Relaxed surfaces of LiO2NTi2 (P63/mmc)

Miller indices refer to the conventional cell with roughly a = 2.9 Å, c = 15.1 Å. A slab's termination, or an adsorbate's site, needn't be the most stable one. Unless it was free, the lattice is the bulk crystal's, which may come from another functional.

A (0001) slab (4 Li, 4 N, 8 O and 8 Ti atoms), relaxed in RPBE:
24
Lattice="3.0105 0 0 0 5.2143 0 0 0 29.7185" pbc="T T F"
Li 0 0.044 7.754
O 1.505 4.423 8.627
O 0 1.691 8.749
Ti 0 3.454 9.795
Ti 1.505 0.895 9.878
N 1.505 2.623 11.091
N 0 5.203 11.107
Ti 0 3.479 12.333
Ti 1.505 0.868 12.376
O 0 1.744 13.523
O 1.505 4.342 13.503
Li 1.505 2.609 14.848
Li 0 5.212 14.87
O 1.505 0.863 16.196
O 0 3.48 16.215
Ti 0 1.739 17.343
Ti 1.505 4.343 17.385
N 1.505 2.619 18.611
N 0 5.199 18.628
Ti 0 1.712 19.841
Ti 1.505 4.368 19.923
O 1.505 0.916 20.969
O 0 3.399 21.091
Li 1.505 2.564 21.965

A (0001) slab with H added as an adsorbate (1 H, 8 Li, 8 N, 16 O and 16 Ti atoms), relaxed in RPBE with the first 26 atoms held:
49
Lattice="3.0105 5.2143 0 -3.0105 5.2143 0 0 0 29.7185" pbc="T T F"
Li 0 0.044 6.504
Li 0 5.258 6.504
O -1.505 4.423 7.377
O 1.505 4.423 7.377
O 0 1.691 7.499
O 0 6.905 7.499
Ti 0 3.454 8.545
Ti 0 8.668 8.545
Ti -1.505 6.109 8.628
Ti 1.505 6.109 8.628
N -1.505 2.623 9.841
N 1.505 2.623 9.841
N 0 5.203 9.857
N 0 10.417 9.857
Ti 0 3.479 11.083
Ti -1.505 6.082 11.126
Ti 1.505 6.082 11.126
Ti 0 8.693 11.083
O 0 1.744 12.273
O -1.505 4.342 12.253
O 1.505 4.342 12.253
O 0 6.959 12.273
Li -1.505 2.609 13.598
Li 1.505 2.609 13.598
Li 0 5.212 13.62
Li 0 10.427 13.62
O 0 3.484 14.934
O -1.504 6.082 14.924
O 1.504 6.082 14.924
O 0 8.697 14.938
Ti 0 1.741 16.081
Ti -1.505 4.35 16.122
Ti 1.505 4.35 16.122
Ti 0 6.954 16.094
N -1.508 2.621 17.345
N 1.508 2.621 17.345
N 0 5.21 17.362
N 0 10.419 17.362
Ti 0 1.729 18.592
Ti 0 6.952 18.628
Ti -1.508 4.361 18.684
Ti 1.508 4.361 18.684
O 0 3.438 19.687
O -1.505 6.13 19.657
O 1.505 6.13 19.657
O 0 8.641 19.745
Li -1.289 2.41 21.138
Li 1.289 2.41 21.138
H 0 2.228 22.288

A (0001) slab with H added as an adsorbate (1 H, 8 Li, 8 N, 16 O and 16 Ti atoms), relaxed in RPBE with the first 26 atoms held:
49
Lattice="3.0105 5.2143 0 -3.0105 5.2143 0 0 0 29.7185" pbc="T T F"
Li 0 0.044 6.504
Li 0 5.258 6.504
O -1.505 4.423 7.377
O 1.505 4.423 7.377
O 0 1.691 7.499
O 0 6.905 7.499
Ti 0 3.454 8.545
Ti 0 8.668 8.545
Ti -1.505 6.109 8.628
Ti 1.505 6.109 8.628
N -1.505 2.623 9.841
N 1.505 2.623 9.841
N 0 5.203 9.857
N 0 10.417 9.857
Ti 0 3.479 11.083
Ti -1.505 6.082 11.126
Ti 1.505 6.082 11.126
Ti 0 8.693 11.083
O 0 1.744 12.273
O -1.505 4.342 12.253
O 1.505 4.342 12.253
O 0 6.959 12.273
Li -1.505 2.609 13.598
Li 1.505 2.609 13.598
Li 0 5.212 13.62
Li 0 10.427 13.62
O 0 3.47 14.943
O -1.505 6.07 14.927
O 1.505 6.07 14.922
O 0 8.684 14.943
Ti -0.001 1.727 16.091
Ti -1.505 4.337 16.124
Ti 1.505 4.338 16.12
Ti 0.001 6.941 16.091
N -1.505 2.611 17.35
N 1.505 2.607 17.351
N -0.002 5.19 17.361
N 0.002 10.404 17.361
Ti 0.003 1.715 18.614
Ti -0.003 6.929 18.614
Ti -1.505 4.35 18.671
Ti 1.505 4.346 18.676
O 1.505 6.112 19.633
O -1.505 6.125 19.676
O 0.016 3.403 19.759
O -0.016 8.618 19.759
Li -1.505 2.606 20.96
Li -1.505 7.77 21.06
H 1.505 7.572 22.623

A (0001) slab (8 Li, 8 N, 16 O and 16 Ti atoms), relaxed in RPBE with the first 26 atoms held:
48
Lattice="3.0105 5.2143 0 -3.0105 5.2143 0 0 0 29.7185" pbc="T T F"
Li 0 0.044 6.504
Li 0 5.258 6.504
O -1.505 4.423 7.377
O 1.505 4.423 7.377
O 0 1.691 7.499
O 0 6.905 7.499
Ti 0 3.454 8.545
Ti 0 8.668 8.545
Ti -1.505 6.109 8.628
Ti 1.505 6.109 8.628
N -1.505 2.623 9.841
N 1.505 2.623 9.841
N 0 5.203 9.857
N 0 10.417 9.857
Ti 0 3.479 11.083
Ti -1.505 6.082 11.126
Ti 1.505 6.082 11.126
Ti 0 8.693 11.083
O 0 1.744 12.273
O -1.505 4.342 12.253
O 1.505 4.342 12.253
O 0 6.959 12.273
Li -1.505 2.609 13.598
Li 1.505 2.609 13.598
Li 0 5.212 13.62
Li 0 10.427 13.62
O -1.505 6.079 14.943
O 1.505 6.079 14.943
O 0 3.483 14.962
O 0 8.697 14.962
Ti 0 1.742 16.091
Ti -1.505 4.345 16.132
Ti 1.505 4.345 16.132
Ti 0 6.956 16.091
N -1.505 2.622 17.36
N 1.505 2.622 17.36
N 0 5.201 17.376
N 0 10.415 17.377
Ti 0 1.716 18.59
Ti 0 6.93 18.59
Ti -1.505 4.371 18.675
Ti 1.505 4.371 18.675
O -1.505 6.134 19.719
O 1.505 6.134 19.719
O 0 3.402 19.843
O 0 8.616 19.843
Li -1.505 7.78 20.717
Li 1.505 7.78 20.717
